Relaxed structures from a DFT study of Si on Al's site in In3AlAs4 (P-43m)

They can include metastable forms and reference structures, such as a clean host or a free molecule. Learned potentials proposed many of the starting structures, and made any amorphous part.

A periodic cell (Al5As24In18Si, charge +1), relaxed in r2SCAN+rVV10:
48
Lattice="-5.9727 -5.9727 5.9727 -5.9727 5.9727 5.9727 -5.9727 0 -11.9455" pbc="T T T"
As -7.425 1.436 -7.395
In -8.969 -3.011 -6.011
Al -5.997 -0.008 -5.958
In -8.976 2.99 -5.944
As -10.567 -4.595 -4.595
As -7.431 -1.461 -4.548
As -10.521 1.409 -4.549
As -4.547 1.419 -4.534
In -11.98 -3.004 -2.999
In -8.961 -0.014 -2.987
In -3.003 -0.04 -2.994
In -11.908 2.997 -3.005
In -5.98 2.973 -2.987
As -10.516 -1.465 -1.454
As -13.368 1.436 -1.468
As -4.575 -1.429 -1.431
As -7.413 1.417 -1.432
As -10.528 4.55 -1.422
In -8.964 -3.012 -0.008
Al -11.941 -0.011 -0.033
Al -6 -0.008 0.022
In -8.97 2.971 -0.01
As -7.415 -1.47 1.444
As -13.367 -1.433 1.417
As -1.399 -1.391 1.385
As -10.525 1.416 1.416
As -7.412 4.548 1.405
As -4.573 1.441 1.45
In -5.949 -3.01 2.986
In -14.944 -0.039 2.969
In -8.979 -0.021 2.967
In -2.993 0.03 2.976
In -11.956 2.971 2.974
In -6.033 2.999 2.991
As -10.504 -1.462 4.537
As -4.539 -1.434 4.527
As -13.393 1.413 4.514
As -7.42 1.407 4.53
As -7.376 -4.598 4.572
As -4.587 4.58 4.57
Al -11.943 -0.01 5.941
In -8.959 2.997 5.922
In -8.964 -3.013 5.997
Al -5.983 -0.008 5.965
Si -5.983 5.965 5.965
As -7.422 -1.436 7.404
As -10.511 1.439 7.369
In -8.976 0.028 8.943

A periodic cell (Al5As24In18Si, charge -1), relaxed in r2SCAN+rVV10:
48
Lattice="-5.9727 -5.9727 5.9727 -5.9727 5.9727 5.9727 -5.9727 0 -11.9455" pbc="T T T"
As -7.383 -1.424 -10.484
In -8.931 0.035 -8.933
As -10.464 -1.424 -7.378
As -7.376 1.485 -7.394
Al -5.986 0.008 -5.979
In -8.94 2.992 -5.92
In -9.011 -3.038 -5.849
As -10.646 -4.655 -4.653
As -13.361 -1.425 -4.496
As -7.397 -1.426 -4.536
As -10.515 1.417 -4.533
As -4.558 1.438 -4.548
In -11.825 -3.018 -3.028
In -5.962 -2.971 -2.978
In -14.914 0.035 -2.963
In -8.938 0.007 -2.974
In -2.97 0.029 -2.983
In -11.897 3.001 -2.957
As -16.467 -1.416 -1.403
As -10.502 -1.412 -1.419
As -4.536 -1.426 -1.425
As -13.373 1.478 -1.404
As -7.392 1.454 -1.426
As -10.481 4.586 -1.422
In -8.958 -2.983 0.008
Al -11.955 0.006 -0.003
Al -5.977 -0.013 -0.015
In -8.963 2.996 0.006
As -7.394 -1.432 1.441
As -10.513 1.429 1.436
As -4.538 1.396 1.419
As -7.394 4.538 1.424
As -13.381 -1.385 1.467
In -14.987 0.129 2.942
In -11.936 -2.961 2.982
In -5.916 -2.957 2.993
In -8.946 0.003 2.996
In -5.93 2.984 2.982
As -13.37 1.446 4.544
As -7.391 1.426 4.546
As -7.377 -4.498 4.552
As -10.497 -1.43 4.56
Si -6.821 5.14 5.135
In -8.95 -2.976 6.022
Al -11.964 -0.016 5.964
Al -5.982 -0.019 5.966
In -8.959 2.977 6.01
As -10.535 1.399 7.404

A periodic cell (Al5As24In18Si, charge -3), relaxed in r2SCAN+rVV10:
48
Lattice="-5.9727 -5.9727 5.9727 -5.9727 5.9727 5.9727 -5.9727 0 -11.9455" pbc="T T T"
As -7.294 1.415 -7.489
In -9.03 -2.869 -5.966
Al -5.912 0.04 -5.966
In -8.894 2.878 -6.025
Si -11.329 5.332 -5.677
As -7.395 -1.364 -4.557
As -10.617 -4.334 -4.515
As -10.533 1.447 -4.523
As -4.494 1.432 -4.433
In -5.997 -2.923 -2.959
In -11.95 -2.735 -2.982
In -8.98 0.022 -2.972
In -12.036 2.918 -2.913
In -2.754 0.237 -2.686
As -4.518 -1.388 -1.461
As -10.54 4.548 -1.462
As -7.513 -4.449 -1.444
As -13.531 1.385 -1.397
As -7.411 1.449 -1.416
As -10.558 -1.284 -1.314
Al -5.961 -0.027 -0.005
In -8.984 3.027 -0.005
In -9.014 -2.91 0.072
Al -12.047 0.074 0.072
As -4.42 1.478 1.145
As -13.457 -1.423 1.441
As -10.571 1.498 1.443
As -7.39 -1.408 1.49
As -7.509 4.629 1.455
In -6.008 2.853 2.688
In -2.954 0.068 2.826
In -15.058 0.102 2.901
In -11.955 -2.919 3.013
In -9.043 0 2.989
In -6.228 -3.082 3.286
As -4.473 4.173 4.301
As -4.548 -1.333 4.455
As -7.424 1.459 4.467
As -10.636 -1.31 4.597
As -6.8 -5.055 5.073
In -8.707 -3.065 5.394
Al -5.984 0.038 5.944
Al -12.074 0.107 5.987
In -9.036 2.933 5.961
As -7.487 -1.405 7.264
As -7.394 4.413 7.379
As -10.675 1.513 7.471
In -9.074 -0.057 8.861

A periodic cell (Al5As24In18Si, charge -2, atomic moments summing to 0.5 μB), relaxed in r2SCAN+rVV10:
48
Lattice="-5.9727 -5.9727 5.9727 -5.9727 5.9727 5.9727 -5.9727 0 -11.9455" pbc="T T T"
As -7.337 -1.369 -10.548
In -8.91 0.012 -8.954
As -10.46 -1.411 -7.376
As -7.377 1.474 -7.387
As -10.531 4.561 -7.36
Al -11.937 -0.012 -5.963
Al -5.98 -0.002 -5.986
In -9.013 -3.04 -5.856
In -8.949 3 -5.922
As -10.645 -4.651 -4.642
As -4.564 1.436 -4.56
As -13.347 -1.413 -4.47
As -7.394 -1.437 -4.54
As -10.52 1.415 -4.517
In -11.825 -3.02 -3.008
In -8.932 0.007 -2.984
In -2.973 0.028 -3.003
In -11.96 2.998 -2.958
In -14.931 0.016 -2.939
As -10.493 -1.406 -1.414
As -4.541 -1.43 -1.435
As -13.381 1.441 -1.37
As -7.386 1.438 -1.426
As -10.494 4.561 -1.42
In -8.955 -2.985 0.007
Al -11.957 -0.007 0.021
Al -5.972 -0.013 -0.014
In -8.952 2.997 -0.012
As -7.389 -1.429 1.433
As -10.498 1.425 1.434
As -4.546 1.399 1.433
As -7.391 4.541 1.404
As -13.367 -1.403 1.487
In -14.994 0.103 2.947
In -11.918 -2.964 3.003
In -5.909 -2.956 2.989
In -8.938 0 3.004
In -11.934 2.989 2.99
In -5.941 3.001 2.988
As -7.401 -4.475 4.535
As -13.373 1.437 4.541
As -10.485 -1.423 4.582
As -7.387 1.427 4.557
Si -6.901 5.185 5.022
Al -11.952 -0.006 5.964
In -8.941 3.006 6.022
In -8.937 -2.969 6.053
As -10.516 1.402 7.399

A periodic cell (Al5As24In18Si, atomic moments summing to 0.5 μB), relaxed in r2SCAN+rVV10:
48
Lattice="-5.9727 -5.9727 5.9727 -5.9727 5.9727 5.9727 -5.9727 0 -11.9455" pbc="T T T"
As -7.406 1.419 -7.403
In -8.992 -3.017 -5.981
Al -5.999 -0.028 -5.969
In -8.971 2.97 -5.98
As -10.527 1.412 -4.553
As -4.57 1.419 -4.551
As -10.58 -4.55 -4.52
As -7.434 -1.467 -4.545
In -8.969 -0.01 -2.993
In -3.009 -0.021 -3.002
In -11.934 3.009 -3.025
In -5.99 2.985 -2.995
In -11.943 -2.953 -2.943
As -13.385 1.446 -1.463
As -10.521 -1.396 -1.398
As -4.564 -1.445 -1.442
As -7.409 1.41 -1.437
As -10.523 4.535 -1.431
In -8.979 -2.998 -0.005
Al -6.004 -0.052 -0.011
Si -17.88 0.011 -0.034
Al -11.963 0.026 0.001
In -8.965 2.97 -0.01
As -13.398 -1.425 1.416
As -1.394 -1.376 1.355
As -10.52 1.423 1.432
As -4.569 1.38 1.384
As -7.411 4.54 1.418
As -7.414 -1.478 1.454
In -5.978 2.947 2.932
In -5.955 -3.021 3.005
In -14.944 0.001 2.986
In -8.971 -0.017 2.978
In -2.978 0.03 2.951
In -11.952 2.971 2.978
As -10.526 -1.442 4.539
As -4.528 -1.427 4.522
As -13.386 1.425 4.543
As -7.404 1.411 4.521
As -4.599 4.505 4.534
As -7.402 -4.601 4.574
In -8.942 2.997 5.924
In -8.975 -3.003 5.979
Al -11.948 0.002 5.967
Al -5.987 -0.017 5.963
As -7.419 -1.448 7.409
As -10.493 1.436 7.388
In -8.981 -0.011 8.962

A periodic cell (Al11As48In36Si, charge +1), relaxed in r2SCAN+rVV10:
96
Lattice="5.9727 11.9455 5.9727 5.9727 5.9727 -11.9455 -5.9727 11.9455 -5.9727" pbc="T T T"
In 0.035 14.937 -14.935
As 1.429 16.492 -13.361
In 2.989 8.959 -11.912
Al -0.001 11.946 -11.944
In 2.993 14.93 -11.936
Al 0.004 17.921 -11.934
In 2.986 20.899 -11.946
As 4.545 10.533 -10.517
As 1.425 13.377 -10.516
As -1.427 16.493 -10.516
As 4.543 16.499 -10.515
As 1.429 19.35 -10.513
As 4.544 22.457 -10.518
In 2.989 6.012 -8.963
In -0.009 8.97 -8.95
In 5.94 8.957 -8.963
In -2.989 11.985 -8.958
In 2.982 11.958 -8.953
In 0.009 14.946 -8.958
In 5.963 14.931 -8.966
In 2.981 17.921 -8.955
In 5.969 20.901 -8.957
In 2.988 23.891 -8.966
As 4.545 7.404 -7.388
As 1.43 10.52 -7.4
As 7.403 10.5 -7.417
As -1.414 13.377 -7.401
As 4.547 13.378 -7.399
As 1.426 16.5 -7.389
As 7.387 16.494 -7.402
As 4.538 19.351 -7.399
As 7.409 22.449 -7.397
As 1.43 22.466 -7.406
As 4.549 25.33 -7.418
In 2.996 2.997 -5.982
Al 0.003 5.973 -5.974
In 2.988 8.973 -5.964
Al 0.012 11.949 -5.97
Al 5.985 11.946 -5.985
In -2.989 14.93 -6.006
In 2.986 14.934 -5.974
In 8.963 14.938 -6.009
Al -0.011 17.919 -5.962
Al 5.959 17.92 -5.973
In 2.977 20.905 -5.974
In -2.989 8.964 -5.939
As -4.586 13.334 -4.586
As 7.418 13.387 -4.554
As 10.559 16.535 -4.588
As 1.429 7.404 -4.548
As -1.415 10.519 -4.545
As 4.557 10.528 -4.548
As 1.432 13.377 -4.544
As -1.443 16.473 -4.543
As 4.54 16.493 -4.544
As 1.419 19.36 -4.528
As 7.384 19.351 -4.544
As 4.526 22.468 -4.536
In 0.034 2.986 -2.984
In -2.978 5.968 -2.979
In 2.994 5.985 -2.992
In 0.01 8.957 -2.981
In 5.972 8.962 -2.987
In -2.987 11.916 -2.988
In 2.992 11.949 -2.992
In 0 14.927 -2.988
In 5.972 14.933 -2.997
In 2.981 17.919 -2.985
In -0.036 20.911 -2.984
As 1.43 4.56 -1.428
As -1.427 7.406 -1.428
As 4.547 7.405 -1.426
As 1.431 10.526 -1.431
As -1.439 13.372 -1.439
As 4.547 13.378 -1.435
As 1.428 16.484 -1.43
As 7.411 16.495 -1.448
As -1.429 19.333 -1.429
As 4.528 19.357 -1.424
As 1.386 22.507 -1.388
Si 0.001 0.003 0
Al 0.002 5.984 0.001
In 2.98 8.958 -0.01
Al 0 11.944 0
Al 5.973 11.947 -0.015
In 2.989 14.928 -0.004
Al -0.001 17.902 -0.001
As 1.429 7.408 1.429
As 4.544 10.521 1.414
As 1.438 13.375 1.438
As 7.402 13.378 1.411
As 4.55 16.477 1.436
As 1.428 19.331 1.427
In 2.978 5.968 2.977
In 2.985 11.916 2.984
As 4.584 13.335 4.583

A periodic cell (Al5As24In18Si, charge +1), relaxed in HSE06:
48
Lattice="-5.9727 -5.9727 5.9727 -5.9727 5.9727 5.9727 -5.9727 0 -11.9455" pbc="T T T"
As -7.425 1.436 -7.395
In -8.969 -3.011 -6.011
Al -5.997 -0.008 -5.958
In -8.976 2.99 -5.944
As -10.567 -4.595 -4.595
As -7.431 -1.461 -4.548
As -10.521 1.409 -4.549
As -4.547 1.419 -4.534
In -11.98 -3.004 -2.999
In -8.961 -0.014 -2.987
In -3.003 -0.04 -2.994
In -11.908 2.997 -3.005
In -5.98 2.973 -2.987
As -10.516 -1.465 -1.454
As -13.368 1.436 -1.468
As -4.575 -1.429 -1.431
As -7.413 1.417 -1.432
As -10.528 4.55 -1.422
In -8.964 -3.012 -0.008
Al -11.941 -0.011 -0.033
Al -6 -0.008 0.022
In -8.97 2.971 -0.01
As -7.415 -1.47 1.444
As -13.367 -1.433 1.417
As -1.399 -1.391 1.385
As -10.525 1.416 1.416
As -7.412 4.548 1.405
As -4.573 1.441 1.45
In -5.949 -3.01 2.986
In -14.944 -0.039 2.969
In -8.979 -0.021 2.967
In -2.993 0.03 2.976
In -11.956 2.971 2.974
In -6.033 2.999 2.991
As -10.504 -1.462 4.537
As -4.539 -1.434 4.527
As -13.393 1.413 4.514
As -7.42 1.407 4.53
As -7.376 -4.598 4.572
As -4.587 4.58 4.57
Al -11.943 -0.01 5.941
In -8.959 2.997 5.922
In -8.964 -3.013 5.997
Al -5.983 -0.008 5.965
Si -5.983 5.965 5.965
As -7.422 -1.436 7.404
As -10.511 1.439 7.369
In -8.976 0.028 8.943

A periodic cell (Al5As24In18Si, net moment 1 μB), relaxed in HSE06:
48
Lattice="-5.9727 -5.9727 5.9727 -5.9727 5.9727 5.9727 -5.9727 0 -11.9455" pbc="T T T"
As -7.41 1.422 -7.408
In -8.991 -3.012 -5.975
Al -5.997 -0.02 -5.973
In -8.973 2.972 -5.985
As -10.524 1.417 -4.551
As -10.573 -4.538 -4.51
As -7.432 -1.457 -4.546
As -4.567 1.422 -4.547
In -8.973 -0.014 -2.992
In -3.008 -0.023 -3
In -11.936 3.001 -3.017
In -5.99 2.986 -2.994
In -11.945 -2.954 -2.941
As -13.393 1.444 -1.457
As -4.559 -1.452 -1.447
As -10.523 -1.399 -1.396
As -7.414 1.413 -1.442
As -10.524 4.534 -1.434
In -8.981 -2.998 -0.004
Si -17.882 0.015 -0.034
Al -11.964 0.026 0.007
Al -5.997 -0.046 -0.018
In -8.966 2.972 -0.013
As -7.414 -1.472 1.445
As -13.403 -1.428 1.421
As -10.519 1.431 1.436
As -4.559 1.379 1.388
As -7.412 4.534 1.421
In -5.976 2.942 2.931
In -5.957 -3.017 2.997
In -14.947 0.003 2.989
In -8.971 -0.021 2.977
In -2.975 0.017 2.955
In -11.96 2.972 2.976
As -10.524 -1.442 4.539
As -4.531 -1.433 4.523
As -13.387 1.428 4.543
As -7.406 1.414 4.517
As -4.597 4.5 4.522
As -7.406 -4.591 4.565
In -8.945 2.988 5.928
In -8.974 -3.004 5.98
Al -11.95 0.001 5.97
Al -5.984 -0.013 5.961
As -7.365 4.586 7.329
As -7.414 -1.448 7.405
As -10.495 1.432 7.394
In -8.978 -0.019 8.96

A periodic cell (Al5As24In18Si, charge -1), relaxed in HSE06:
48
Lattice="-5.9727 -5.9727 5.9727 -5.9727 5.9727 5.9727 -5.9727 0 -11.9455" pbc="T T T"
As -7.387 -1.423 -10.483
In -8.938 0.03 -8.932
As -10.46 -1.438 -7.371
As -7.373 1.49 -7.411
Al -5.978 0.019 -5.989
In -8.941 2.991 -5.928
In -9.014 -3.042 -5.829
As -10.662 -4.671 -4.675
As -13.348 -1.438 -4.491
As -7.388 -1.415 -4.544
As -10.516 1.421 -4.534
As -4.549 1.441 -4.55
In -11.8 -3.026 -3.033
In -5.971 -2.97 -2.977
In -14.91 0.027 -2.964
In -8.943 0 -2.978
In -2.969 0.027 -2.982
In -11.907 2.997 -2.959
As -16.467 -1.418 -1.407
As -10.509 -1.403 -1.409
As -4.53 -1.429 -1.429
As -13.386 1.481 -1.397
As -7.398 1.452 -1.429
As -10.479 4.589 -1.44
In -8.956 -2.983 0
Al -11.96 0.017 0.009
Al -5.974 -0.012 -0.017
In -8.968 2.999 0.002
As -7.395 -1.433 1.438
As -10.508 1.435 1.448
As -4.533 1.4 1.416
As -7.397 4.533 1.431
As -13.396 -1.381 1.471
In -14.994 0.151 2.935
In -11.94 -2.963 2.977
In -5.923 -2.957 2.998
In -8.944 -0.002 3.001
In -5.93 2.985 2.984
As -7.391 1.433 4.547
As -7.38 -4.503 4.552
As -10.503 -1.435 4.559
As -13.363 1.436 4.551
Si -6.813 5.144 5.144
In -8.945 -2.974 6.019
Al -11.956 -0.015 5.98
Al -5.981 -0.022 5.965
In -8.957 2.98 6.009
As -10.527 1.407 7.418

A periodic cell (Al5As24In18Si, charge -3), relaxed in HSE06:
48
Lattice="-5.9727 -5.9727 5.9727 -5.9727 5.9727 5.9727 -5.9727 0 -11.9455" pbc="T T T"
As -7.319 1.412 -7.494
In -9.003 -2.842 -5.96
Al -5.903 0.064 -5.966
In -8.905 2.902 -6.032
Si -11.389 5.337 -5.657
As -7.378 -1.341 -4.552
As -10.569 -4.301 -4.507
As -10.529 1.457 -4.534
As -4.466 1.434 -4.432
In -6.003 -2.933 -2.972
In -11.959 -2.763 -2.984
In -8.985 0.027 -2.976
In -12.023 2.935 -2.932
In -2.75 0.181 -2.71
As -4.525 -1.399 -1.468
As -10.538 4.56 -1.468
As -7.504 -4.461 -1.446
As -13.511 1.411 -1.401
As -7.414 1.464 -1.434
As -10.553 -1.303 -1.331
Al -5.959 -0.009 -0.02
In -8.986 3.031 -0.012
In -8.994 -2.914 0.063
Al -12.034 0.075 0.06
As -4.42 1.477 1.158
As -13.451 -1.42 1.436
As -10.552 1.493 1.443
As -7.489 4.601 1.448
As -7.377 -1.405 1.473
In -5.992 2.847 2.718
In -2.979 0.043 2.837
In -15.051 0.1 2.896
In -11.942 -2.922 2.998
In -9.021 -0.013 2.983
In -6.26 -3.078 3.291
As -4.481 4.21 4.308
As -4.564 -1.351 4.464
As -7.432 1.457 4.478
As -10.621 -1.32 4.585
As -6.845 -5.057 5.064
In -8.697 -3.046 5.443
Al -5.99 0.033 5.95
Al -12.061 0.092 5.984
In -9.075 2.909 5.969
As -7.486 -1.397 7.294
As -7.452 4.382 7.387
As -10.694 1.5 7.487
In -9.067 -0.034 8.878

A periodic cell (Al5As24In18Si, charge -2, net moment 1 μB), relaxed in HSE06:
48
Lattice="-5.9727 -5.9727 5.9727 -5.9727 5.9727 5.9727 -5.9727 0 -11.9455" pbc="T T T"
As -7.335 -1.367 -10.551
In -8.914 0 -8.956
As -10.456 -1.426 -7.368
As -7.381 1.479 -7.403
As -10.529 4.559 -7.365
Al -11.94 -0.016 -5.964
Al -5.974 0.011 -5.996
In -8.953 2.997 -5.923
In -9.017 -3.048 -5.835
As -10.66 -4.668 -4.656
As -7.388 -1.426 -4.551
As -4.555 1.44 -4.56
As -13.337 -1.424 -4.463
As -10.526 1.417 -4.515
In -11.803 -3.029 -3.011
In -5.972 -2.979 -2.983
In -8.939 0.001 -2.988
In -2.971 0.022 -3.003
In -11.974 2.995 -2.955
In -14.927 0.01 -2.94
As -10.5 -1.4 -1.405
As -4.532 -1.434 -1.439
As -13.391 1.44 -1.36
As -7.39 1.434 -1.429
As -10.494 4.564 -1.436
In -8.952 -2.984 0
Al -11.958 0.002 0.036
Al -5.964 -0.013 -0.017
In -8.955 2.999 -0.02
As -7.39 -1.427 1.429
As -10.494 1.435 1.446
As -4.537 1.403 1.43
As -7.394 4.532 1.412
As -13.378 -1.402 1.493
In -14.999 0.122 2.941
In -11.922 -2.969 3
In -5.913 -2.954 2.989
In -8.936 -0.002 3.008
In -5.938 3.001 2.988
As -7.404 -4.475 4.527
As -13.366 1.43 4.547
As -10.49 -1.427 4.581
As -7.389 1.437 4.559
Si -6.892 5.194 5.019
In -8.931 -2.967 6.049
Al -11.947 -0.007 5.98
In -8.939 3.012 6.026
As -10.509 1.407 7.411

A periodic cell (Al5As24In18Si, charge +1), relaxed in DD-RSH-CAM:
48
Lattice="-5.9727 -5.9727 5.9727 -5.9727 5.9727 5.9727 -5.9727 0 -11.9455" pbc="T T T"
As -7.425 1.436 -7.395
In -8.969 -3.011 -6.011
Al -5.997 -0.008 -5.958
In -8.976 2.99 -5.944
As -10.567 -4.595 -4.595
As -7.431 -1.461 -4.548
As -10.521 1.409 -4.549
As -4.547 1.419 -4.534
In -11.98 -3.004 -2.999
In -8.961 -0.014 -2.987
In -3.003 -0.04 -2.994
In -11.908 2.997 -3.005
In -5.98 2.973 -2.987
As -10.516 -1.465 -1.454
As -13.368 1.436 -1.468
As -4.575 -1.429 -1.431
As -7.413 1.417 -1.432
As -10.528 4.55 -1.422
In -8.964 -3.012 -0.008
Al -11.941 -0.011 -0.033
Al -6 -0.008 0.022
In -8.97 2.971 -0.01
As -7.415 -1.47 1.444
As -13.367 -1.433 1.417
As -1.399 -1.391 1.385
As -10.525 1.416 1.416
As -7.412 4.548 1.405
As -4.573 1.441 1.45
In -5.949 -3.01 2.986
In -14.944 -0.039 2.969
In -8.979 -0.021 2.967
In -2.993 0.03 2.976
In -11.956 2.971 2.974
In -6.033 2.999 2.991
As -10.504 -1.462 4.537
As -4.539 -1.434 4.527
As -13.393 1.413 4.514
As -7.42 1.407 4.53
As -7.376 -4.598 4.572
As -4.587 4.58 4.57
Al -11.943 -0.01 5.941
In -8.959 2.997 5.922
In -8.964 -3.013 5.997
Al -5.983 -0.008 5.965
Si -5.983 5.965 5.965
As -7.422 -1.436 7.404
As -10.511 1.439 7.369
In -8.976 0.028 8.943

A periodic cell (Al5As24In18Si, net moment 1 μB), relaxed in DD-RSH-CAM:
48
Lattice="-5.9727 -5.9727 5.9727 -5.9727 5.9727 5.9727 -5.9727 0 -11.9455" pbc="T T T"
As -7.407 1.419 -7.405
In -8.991 -3.012 -5.976
Al -5.996 -0.021 -5.972
In -8.973 2.972 -5.985
As -10.527 1.415 -4.554
As -10.575 -4.543 -4.517
As -7.429 -1.455 -4.549
As -4.568 1.42 -4.55
In -8.973 -0.014 -2.992
In -3.007 -0.022 -2.999
In -11.936 3.001 -3.016
In -5.989 2.986 -2.994
In -11.946 -2.958 -2.945
As -13.39 1.442 -1.455
As -10.528 -1.399 -1.398
As -4.562 -1.449 -1.444
As -7.41 1.41 -1.439
As -10.526 4.537 -1.43
In -8.981 -2.998 -0.005
Al -11.963 0.026 0.006
Al -5.998 -0.046 -0.016
In -8.965 2.972 -0.012
As -7.412 -1.47 1.443
As -13.399 -1.424 1.418
As -10.521 1.428 1.433
As -4.564 1.379 1.389
As -7.409 4.539 1.418
In -5.978 2.946 2.935
In -5.956 -3.017 2.996
In -14.948 0.003 2.988
In -8.971 -0.021 2.977
In -2.975 0.017 2.954
In -11.96 2.973 2.976
As -10.526 -1.44 4.543
As -4.533 -1.429 4.525
As -13.385 1.426 4.545
As -7.403 1.411 4.521
As -4.598 4.505 4.528
As -7.402 -4.591 4.566
In -8.946 2.988 5.929
In -8.974 -3.006 5.98
Al -11.95 0.002 5.969
Al -5.984 -0.012 5.961
As -7.364 4.586 7.329
As -7.41 -1.446 7.402
As -10.497 1.428 7.39
In -8.977 -0.019 8.96
Si -11.913 0.012 11.913

A periodic cell (Al5As24In18Si, charge -1), relaxed in DD-RSH-CAM:
48
Lattice="-5.9727 -5.9727 5.9727 -5.9727 5.9727 5.9727 -5.9727 0 -11.9455" pbc="T T T"
As -7.377 -1.414 -10.484
In -8.937 0.032 -8.932
As -10.459 -1.437 -7.366
As -7.369 1.491 -7.41
Al -5.979 0.019 -5.991
In -8.941 2.991 -5.927
In -9.022 -3.049 -5.822
As -10.686 -4.694 -4.698
As -4.553 1.438 -4.554
As -13.343 -1.437 -4.49
As -7.387 -1.414 -4.55
As -10.52 1.417 -4.538
In -11.794 -3.033 -3.04
In -5.971 -2.969 -2.977
In -14.909 0.028 -2.963
In -8.943 0 -2.978
In -2.967 0.031 -2.98
In -11.905 2.997 -2.959
As -16.467 -1.409 -1.397
As -10.514 -1.402 -1.408
As -4.529 -1.426 -1.425
As -13.386 1.482 -1.393
As -7.396 1.45 -1.427
As -10.479 4.595 -1.44
In -8.956 -2.983 -0.001
Al -11.962 0.017 0.008
Al -5.974 -0.013 -0.018
In -8.969 3 0.003
As -7.392 -1.431 1.435
As -10.512 1.431 1.446
As -4.537 1.396 1.413
As -7.394 4.535 1.431
As -13.396 -1.375 1.47
In -15.002 0.158 2.927
In -11.941 -2.963 2.976
In -5.92 -2.956 2.999
In -8.944 -0.002 3.002
In -5.925 2.987 2.987
As -7.371 -4.503 4.561
As -10.505 -1.433 4.563
As -13.362 1.431 4.551
As -7.387 1.433 4.551
Si -6.814 5.144 5.144
In -8.944 -2.974 6.022
Al -11.957 -0.016 5.98
Al -5.981 -0.024 5.965
In -8.955 2.982 6.014
As -10.53 1.403 7.415

A periodic cell (Al5As24In18Si, charge -3), relaxed in DD-RSH-CAM:
48
Lattice="-5.9727 -5.9727 5.9727 -5.9727 5.9727 5.9727 -5.9727 0 -11.9455" pbc="T T T"
As -7.301 1.409 -7.493
In -9.023 -2.858 -5.963
Al -5.907 0.052 -5.965
In -8.897 2.888 -6.028
Si -11.35 5.337 -5.666
As -7.384 -1.354 -4.558
As -10.606 -4.323 -4.511
As -10.535 1.452 -4.534
As -4.48 1.422 -4.429
In -5.998 -2.926 -2.962
In -11.96 -2.742 -2.983
In -8.984 0.023 -2.977
In -12.03 2.928 -2.922
In -2.745 0.225 -2.692
As -4.52 -1.381 -1.464
As -10.54 4.555 -1.461
As -7.509 -4.457 -1.442
As -13.523 1.396 -1.399
As -7.409 1.453 -1.425
As -10.557 -1.291 -1.318
Al -5.962 -0.018 -0.01
In -8.983 3.027 -0.006
In -9.007 -2.915 0.074
Al -12.045 0.073 0.067
As -4.418 1.477 1.143
As -13.454 -1.421 1.441
As -10.566 1.49 1.442
As -7.378 -1.408 1.484
As -7.502 4.625 1.451
In -6.005 2.849 2.694
In -2.962 0.06 2.826
In -15.057 0.103 2.899
In -11.943 -2.921 3.006
In -9.031 -0.008 2.988
In -6.244 -3.088 3.287
As -4.484 4.187 4.305
As -4.557 -1.342 4.451
As -7.421 1.457 4.474
As -10.627 -1.315 4.602
As -6.82 -5.055 5.084
In -8.704 -3.062 5.417
Al -5.983 0.031 5.944
Al -12.067 0.104 5.988
In -9.051 2.926 5.96
As -7.489 -1.401 7.268
As -7.415 4.405 7.376
As -10.682 1.511 7.477
In -9.073 -0.05 8.867

A periodic cell (Al5As24In18Si, charge -2, net moment 1 μB), relaxed in DD-RSH-CAM:
48
Lattice="-5.9727 -5.9727 5.9727 -5.9727 5.9727 5.9727 -5.9727 0 -11.9455" pbc="T T T"
As -7.32 -1.358 -10.549
In -8.911 0 -8.957
As -10.455 -1.422 -7.364
As -7.378 1.483 -7.403
As -10.531 4.57 -7.356
Al -11.941 -0.017 -5.964
Al -5.977 0.011 -5.999
In -8.956 2.997 -5.92
In -9.026 -3.055 -5.831
As -10.684 -4.69 -4.68
As -7.388 -1.425 -4.557
As -4.558 1.436 -4.565
As -13.335 -1.421 -4.462
As -10.532 1.416 -4.517
In -11.797 -3.034 -3.019
In -5.972 -2.978 -2.982
In -8.939 0.001 -2.989
In -2.967 0.027 -3.002
In -11.976 2.995 -2.952
In -14.928 0.014 -2.939
As -10.504 -1.398 -1.404
As -4.529 -1.432 -1.435
As -13.39 1.439 -1.355
As -7.387 1.432 -1.427
As -10.497 4.569 -1.437
In -8.953 -2.985 0
Al -11.958 0.001 0.037
Al -5.964 -0.014 -0.018
In -8.956 2.999 -0.021
As -7.386 -1.426 1.427
As -10.496 1.434 1.444
As -4.54 1.399 1.427
As -7.391 4.533 1.411
As -13.377 -1.399 1.491
In -15.007 0.127 2.933
In -11.921 -2.97 2.999
In -5.908 -2.951 2.989
In -8.936 -0.004 3.009
In -5.934 3.001 2.991
As -7.393 -4.474 4.533
As -13.367 1.424 4.547
As -10.492 -1.427 4.586
As -7.386 1.435 4.563
Si -6.892 5.195 5.022
Al -11.948 -0.008 5.979
In -8.934 3.014 6.034
In -8.929 -2.968 6.052
As -10.513 1.405 7.407
